Relaxed crystal structures

Na3MnF6 (P21/c), relaxed in r2SCAN+U+rVV10:
{"group": "P2_1/c", "cell": {"a": 5.364, "b": 5.628, "c": 9.536, "beta": 122.47}, "sites": [["Na", "2a", 0, 0, 0], ["Na", "4e", 0.2692, 0.0629, 0.7531], ["Mn", "2d", 0.5, 0, 0.5], ["F", "4e", 0.1372, 0.0594, 0.2623], ["F", "4e", 0.2803, 0.6755, 0.0615], ["F", "4e", 0.4033, 0.2202, 0.0696]]}

MnSbF8 (P21), relaxed in r2SCAN:
{"group": "P2_1", "cell": {"a": 6.831, "b": 5.43, "c": 8.866, "beta": 110.91}, "sites": [["Mn", "2a", 0.2069, 0, 0.0823], ["Sb", "2a", 0.6166, 0.524, 0.2871], ["F", "2a", 0.0385, 0.2762, 0.034], ["F", "2a", 0.4819, 0.2401, 0.163], ["F", "2a", 0.3947, 0.7091, 0.1163], ["F", "2a", 0.7583, 0.5397, 0.1277], ["F", "2a", 0.1969, 0.9703, 0.2727], ["F", "2a", 0.7328, 0.8282, 0.3617], ["F", "2a", 0.8365, 0.3351, 0.4174], ["F", "2a", 0.4415, 0.5042, 0.405]]}

MnVF8 (P21), relaxed in r2SCAN+U+rVV10:
{"group": "P2_1", "cell": {"a": 6.674, "b": 5.203, "c": 8.543, "beta": 111.81}, "sites": [["Mn", "2a", 0.2164, 0, 0.0809], ["V", "2a", 0.6226, 0.5165, 0.2938], ["F", "2a", 0.0583, 0.3014, 0.0437], ["F", "2a", 0.5018, 0.2355, 0.1675], ["F", "2a", 0.3977, 0.6991, 0.1157], ["F", "2a", 0.7675, 0.5454, 0.1384], ["F", "2a", 0.2128, 0.9675, 0.2829], ["F", "2a", 0.725, 0.8138, 0.367], ["F", "2a", 0.833, 0.343, 0.4249], ["F", "2a", 0.4538, 0.4927, 0.4008]]}

Mn(BF4)F2 (P21), relaxed in r2SCAN+U+rVV10:
{"group": "P2_1", "cell": {"a": 6.703, "b": 5.432, "c": 5.012, "beta": 103.24}, "sites": [["Mn", "2a", 0.843, 0, 0.1345], ["B", "2a", 0.5822, 0.5247, 0.3256], ["F", "2a", 0.0068, 0.2287, 0.0192], ["F", "2a", 0.6588, 0.3227, 0.2139], ["F", "2a", 0.6526, 0.7448, 0.2146], ["F", "2a", 0.3602, 0.5266, 0.2223], ["F", "2a", 0.6241, 0.5303, 0.6], ["F", "2a", 0.9783, 1.0009, 0.4732]]}

Mn(BF4)F2 (P-1), relaxed in r2SCAN+U+rVV10:
{"group": "P-1", "cell": {"a": 5.331, "b": 5.309, "c": 6.86, "alpha": 82.12, "beta": 102.21, "gamma": 93.41}, "sites": [["Mn", "1a", 0, 0, 0], ["Mn", "1e", 0.5, 0.5, 0], ["B", "2i", 0.2686, 0.258, 0.3802], ["F", "2i", 0.2216, 0.2492, 0.9236], ["F", "2i", 0.7318, 0.2651, -0.0047], ["F", "2i", 0.1499, 0.0318, 0.2771], ["F", "2i", 0.4846, 0.3375, 0.286], ["F", "2i", 0.0932, 0.4398, 0.3349], ["F", "2i", 0.3524, 0.1711, 0.5748]]}

Mn(BF4)F2 (P21), relaxed in r2SCAN+U+rVV10:
{"group": "P2_1", "cell": {"a": 5.415, "b": 4.883, "c": 7.172, "beta": 105.11}, "sites": [["Mn", "2a", 0.244, 0, -0.0074], ["B", "2a", 0.194, 0.316, 0.3732], ["F", "2a", 0.0443, 0.298, 0.9231], ["F", "2a", 0.4585, 0.707, 0.0574], ["F", "2a", 0.3331, 0.1458, 0.2612], ["F", "2a", 0.9246, 0.3079, 0.2495], ["F", "2a", 0.2834, 0.5725, 0.3812], ["F", "2a", 0.1978, 0.1916, 0.5397]]}
